Relaxed structures: P63/mmc Mg(10-10) on Fdd2 Y3Ge5(010)

7 cells of Mg(10-10) on 3 of Y3Ge5(010), with [1-216] along [30-1]; the film is strained by +2.2% and +0.2% in the plane and −0.7% along its normal. The learned potential PET-MAD placed the film on the substrate, for up to three pairs of terminations. DFT then relaxed up to 6 Å on each side of the interface, with the rest of the substrate held and the rest of the film rigid, and the same atoms of each slab alone.

The interface (Ge45Mg70Y27), relaxed in r2SCAN+rVV10:
142
Lattice="8.6166 6.8453 0 -8.6166 6.8453 0 0 0 38.4" pbc="T T F"
Ge -5.55 5.75 6.678
Ge 0.195 5.75 6.678
Ge 5.939 5.75 6.678
Ge -5.831 8.149 6.808
Ge -0.087 8.149 6.808
Ge 5.658 8.149 6.808
Y 0.028 0.097 6.975
Y -2.844 6.943 6.975
Y 2.9 6.943 6.975
Ge -1.501 4.589 8.092
Ge 4.243 4.589 8.092
Ge 1.371 11.434 8.092
Y -4.256 3.541 8.266
Y 1.488 3.541 8.266
Y -1.384 10.387 8.266
Ge -1.196 2.187 8.524
Ge -4.068 9.032 8.524
Ge 1.677 9.032 8.524
Ge -2.83 6.042 9.745
Ge 2.914 6.042 9.745
Y -5.721 6.857 9.734
Y 0.023 6.857 9.734
Y 5.768 6.857 9.734
Ge 0.042 12.887 9.745
Ge 1.068 2.108 10.787
Ge -1.805 8.953 10.787
Ge 3.94 8.953 10.787
Y -1.516 3.51 11.158
Y 4.229 3.51 11.158
Ge -4.314 4.587 11.205
Ge 1.431 4.587 11.205
Y 1.357 10.356 11.158
Ge -1.442 11.432 11.205
Ge -5.75 8.026 12.517
Ge -0.005 8.026 12.517
Ge 5.739 8.026 12.517
Y -0.079 0.102 12.596
Y -2.951 6.947 12.596
Y 2.793 6.947 12.596
Ge -6.091 5.548 12.912
Ge -0.346 5.548 12.912
Ge 5.398 5.548 12.912
Y 1.42 3.413 14.005
Y -1.454 10.245 13.996
Y 4.293 10.256 14.013
Ge -1.453 2.651 14.054
Ge -4.329 9.466 14.063
Ge 1.433 9.477 14.062
Ge -2.494 5.494 15.106
Ge 3.31 5.457 15.072
Ge 0.394 12.333 15.095
Ge 0.001 1.162 15.483
Y -5.68 6.946 15.516
Y 0.079 6.939 15.482
Y 5.833 6.941 15.47
Ge -2.848 8.005 15.513
Ge 2.884 7.977 15.494
Ge 1.49 4.617 16.812
Ge -1.402 11.368 16.796
Ge -4.321 4.629 16.858
Y -1.348 3.496 16.978
Y -4.243 10.275 16.988
Y 1.506 10.31 16.953
Ge 4.598 9.054 17.201
Ge 1.665 2.191 17.293
Ge -1.066 8.936 17.352
Y -2.846 6.755 18.113
Y 2.966 6.818 18.145
Y 8.545 6.813 18.105
Ge 5.653 5.719 18.33
Ge -0.093 5.859 18.379
Ge -6.043 5.668 18.652
Mg 1.576 4.26 19.738
Mg -5.714 8.263 19.716
Mg -1.113 10.727 19.676
Mg -3.385 2.744 19.905
Mg 0.261 7.953 19.885
Mg 6.406 6.789 20.539
Mg 4.459 4.328 20.619
Mg 2.163 10.195 20.567
Mg -4.361 5.67 20.662
Mg -1.404 5.149 20.766
Mg -0.316 2.157 20.876
Mg -2.795 8.285 21.015
Mg -7.72 6.137 21.115
Mg 3.321 7.314 21.236
Mg 2.11 3.176 22.664
Mg -0.317 9.106 22.726
Mg 0.882 6.137 22.794
Mg -4.083 4.009 22.926
Mg -1.609 11.918 22.868
Mg -5.324 7.166 22.965
Mg 5.79 8.119 23.002
Mg -2.237 6.591 23.641
Mg 0.205 0.744 23.748
Mg -0.953 3.7 23.652
Mg 3.921 5.618 23.718
Mg -3.471 9.566 23.733
Mg 1.482 11.495 23.706
Mg 2.637 8.568 23.83
Mg 1.446 4.643 25.569
Mg -4.709 5.621 25.569
Mg 6.369 6.599 25.569
Mg 0.215 7.577 25.569
Mg -5.94 8.555 25.569
Mg 5.138 9.533 25.569
Mg -1.016 10.511 25.569
Mg -0.401 2.199 26.47
Mg 4.523 4.154 26.47
Mg -1.632 5.132 26.47
Mg 3.292 7.088 26.47
Mg -2.863 8.066 26.47
Mg 2.061 10.022 26.47
Mg 0.83 12.956 26.47
Mg 2.063 3.179 28.324
Mg -4.092 4.157 28.324
Mg 0.832 6.113 28.324
Mg -5.323 7.091 28.324
Mg 5.756 8.069 28.324
Mg -0.399 9.047 28.324
Mg -1.63 11.98 28.324
Mg 0.215 0.732 29.144
Mg -1.016 3.666 29.144
Mg 3.908 5.621 29.144
Mg -2.247 6.599 29.144
Mg 2.677 8.555 29.144
Mg -3.478 9.533 29.144
Mg 1.446 11.489 29.144
Mg 1.445 4.644 31.088
Mg -4.71 5.622 31.088
Mg 6.369 6.6 31.088
Mg 0.214 7.578 31.088
Mg -5.941 8.556 31.088
Mg 5.138 9.534 31.088
Mg -1.017 10.511 31.088
Mg -0.401 2.198 31.805
Mg 4.523 4.154 31.805
Mg -1.632 5.132 31.805
Mg 3.292 7.088 31.805
Mg -2.863 8.066 31.805
Mg 2.061 10.022 31.805
Mg 0.83 12.955 31.805

The strained slab of P63/mmc Mg(10-10) alone (Mg70), relaxed in r2SCAN+rVV10:
70
Lattice="8.6166 6.8453 0 -8.6166 6.8453 0 0 0 25.6" pbc="T T F"
Mg 1.478 4.657 7.072
Mg -4.676 5.636 7.072
Mg 6.402 6.613 7.07
Mg 0.247 7.591 7.071
Mg -5.907 8.569 7.072
Mg 5.171 9.547 7.071
Mg -0.984 10.525 7.071
Mg -0.368 2.213 7.748
Mg 4.556 4.169 7.748
Mg -1.599 5.146 7.748
Mg 3.325 7.103 7.748
Mg -2.83 8.08 7.748
Mg 2.094 10.036 7.748
Mg 0.863 12.97 7.748
Mg 2.095 3.191 9.726
Mg -4.06 4.169 9.726
Mg 0.864 6.125 9.726
Mg -5.291 7.103 9.726
Mg 5.788 8.08 9.726
Mg -0.367 9.059 9.726
Mg -1.599 11.992 9.726
Mg 0.248 0.746 10.508
Mg -0.983 3.68 10.508
Mg 3.941 5.636 10.508
Mg -2.214 6.614 10.508
Mg 2.71 8.57 10.508
Mg -3.445 9.547 10.508
Mg 1.479 11.503 10.508
Mg 1.477 4.657 12.349
Mg -4.677 5.635 12.349
Mg 6.401 6.613 12.349
Mg 0.246 7.59 12.349
Mg -5.908 8.568 12.349
Mg 5.17 9.546 12.349
Mg -0.984 10.524 12.349
Mg -0.369 2.212 13.25
Mg 4.555 4.168 13.25
Mg -1.6 5.146 13.25
Mg 3.324 7.101 13.25
Mg -2.831 8.079 13.25
Mg 2.093 10.035 13.25
Mg 0.862 12.969 13.25
Mg 2.095 3.193 15.105
Mg -4.06 4.171 15.105
Mg 0.864 6.127 15.105
Mg -5.291 7.104 15.105
Mg 5.788 8.082 15.105
Mg -0.367 9.06 15.105
Mg -1.598 11.994 15.105
Mg 0.247 0.745 15.924
Mg -0.984 3.679 15.924
Mg 3.939 5.635 15.924
Mg -2.215 6.613 15.924
Mg 2.708 8.569 15.924
Mg -3.446 9.546 15.924
Mg 1.478 11.502 15.924
Mg 1.477 4.657 17.869
Mg -4.678 5.635 17.869
Mg 6.401 6.613 17.869
Mg 0.246 7.591 17.869
Mg -5.909 8.569 17.869
Mg 5.17 9.547 17.869
Mg -0.985 10.525 17.869
Mg -0.369 2.212 18.585
Mg 4.554 4.168 18.585
Mg -1.6 5.146 18.585
Mg 3.324 7.101 18.585
Mg -2.831 8.079 18.585
Mg 2.093 10.035 18.585
Mg 0.862 12.969 18.585

The interface (Ge45Mg70Y27), relaxed in r2SCAN+rVV10:
142
Lattice="8.6166 6.8453 0 -8.6166 6.8453 0 0 0 38.4" pbc="T T F"
Ge 1.468 2.582 6.53
Ge -1.404 9.428 6.53
Ge 4.341 9.428 6.53
Y -1.388 3.27 6.773
Y -4.26 10.115 6.773
Y 1.484 10.115 6.773
Ge -5.51 5.563 7.585
Ge 0.234 5.563 7.585
Ge 5.979 5.563 7.585
Y 0.058 0.102 8.026
Y -2.814 6.947 8.026
Y 2.93 6.947 8.026
Ge -5.783 7.998 8.022
Ge -0.038 7.998 8.022
Ge 5.706 7.998 8.022
Ge -1.408 4.604 9.386
Ge 4.337 4.604 9.386
Ge 1.464 11.449 9.386
Y -4.233 3.538 9.458
Y 1.511 3.538 9.458
Y -1.361 10.383 9.458
Ge -1.126 2.115 9.778
Ge -3.998 8.96 9.778
Ge 1.746 8.96 9.778
Ge -2.887 6.072 10.857
Ge 2.857 6.072 10.857
Y -5.771 6.843 10.89
Y -0.027 6.843 10.89
Y 5.718 6.843 10.89
Ge -0.015 12.918 10.857
Ge 1.09 2.126 11.992
Ge -1.782 8.971 11.992
Ge 3.962 8.971 11.992
Y -1.515 3.524 12.308
Y 4.229 3.524 12.308
Y 1.357 10.369 12.308
Ge -4.314 4.604 12.387
Ge 1.431 4.604 12.387
Ge -1.441 11.449 12.387
Ge -5.76 8.027 13.702
Ge -0.011 8.016 13.695
Ge 5.746 8.038 13.686
Y -0.084 0.091 13.754
Y -2.962 6.931 13.758
Y 2.785 6.932 13.755
Ge -0.373 5.531 14.118
Ge -6.086 5.552 14.089
Ge 5.393 5.558 14.072
Ge -1.417 2.634 15.206
Y -4.297 3.428 15.194
Y 1.449 3.426 15.202
Ge -4.29 9.438 15.21
Ge 1.438 9.498 15.195
Y -1.444 10.261 15.166
Ge 3.26 5.53 16.267
Ge -2.532 5.558 16.313
Ge 0.375 12.402 16.281
Y -5.659 6.942 16.645
Y 0.04 6.995 16.616
Y 5.826 6.968 16.582
Ge -0.026 1.149 16.824
Ge -2.924 7.977 16.836
Ge 2.824 7.972 16.751
Ge -1.471 11.575 17.836
Y -1.39 3.529 18.048
Ge -4.354 4.601 18.028
Ge 1.385 4.756 17.958
Y 1.472 10.345 18.02
Y 4.39 3.547 18.053
Ge 1.724 2.263 18.325
Ge 4.573 8.971 18.293
Ge -1.211 9.158 18.326
Mg 2.451 6.832 19.598
Mg -0.114 0.878 19.969
Mg -3.694 5.783 20.305
Mg -1.298 11.577 20.422
Mg 1.156 3.867 20.494
Mg -2.635 8.706 20.529
Mg 3.546 9.816 20.578
Mg 5.455 7.327 20.834
Mg -5.632 8.259 20.951
Mg -0.669 6.223 21.091
Mg 0.562 9.097 21.106
Mg 1.751 12.19 21.135
Mg -1.883 3.297 21.32
Mg 4.216 4.43 21.275
Mg 7.925 6.319 22.968
Mg 3.037 8.124 23.013
Mg 0.599 2.316 23.067
Mg -4.337 4.318 23.118
Mg 1.776 5.31 23.066
Mg -3.13 7.194 23.083
Mg -1.869 10.178 23.108
Mg -6.19 6.744 23.904
Mg -0.045 7.712 23.917
Mg -4.961 9.67 23.919
Mg 1.21 10.642 23.897
Mg -1.25 4.78 23.969
Mg 4.902 5.779 23.957
Mg 6.096 8.683 23.956
Mg -0.03 0.868 25.783
Mg 1.201 3.802 25.783
Mg -3.723 5.758 25.783
Mg 2.432 6.735 25.783
Mg -2.492 8.691 25.783
Mg 3.662 9.669 25.783
Mg -1.261 11.625 25.783
Mg -1.877 3.313 26.683
Mg 4.278 4.291 26.683
Mg -0.646 6.247 26.683
Mg 5.509 7.224 26.683
Mg -5.57 8.202 26.683
Mg 0.585 9.18 26.683
Mg 1.816 12.114 26.683
Mg 0.583 2.338 28.538
Mg -4.341 4.294 28.538
Mg 1.814 5.272 28.538
Mg -3.11 7.227 28.538
Mg 3.045 8.205 28.538
Mg -1.879 10.161 28.538
Mg -0.648 13.095 28.538
Mg -1.261 4.78 29.358
Mg 4.893 5.758 29.358
Mg -6.185 6.736 29.358
Mg -0.03 7.714 29.358
Mg 6.124 8.691 29.358
Mg -4.954 9.669 29.358
Mg 1.2 10.647 29.358
Mg -0.03 0.869 31.302
Mg 1.201 3.803 31.302
Mg -3.723 5.758 31.302
Mg 2.432 6.736 31.302
Mg -2.492 8.692 31.302
Mg 3.663 9.67 31.302
Mg -1.261 11.626 31.302
Mg -1.876 3.313 32.018
Mg 4.278 4.291 32.018
Mg -0.646 6.246 32.018
Mg 5.509 7.224 32.018
Mg -5.569 8.202 32.018
Mg 0.585 9.18 32.018
Mg 1.816 12.114 32.018
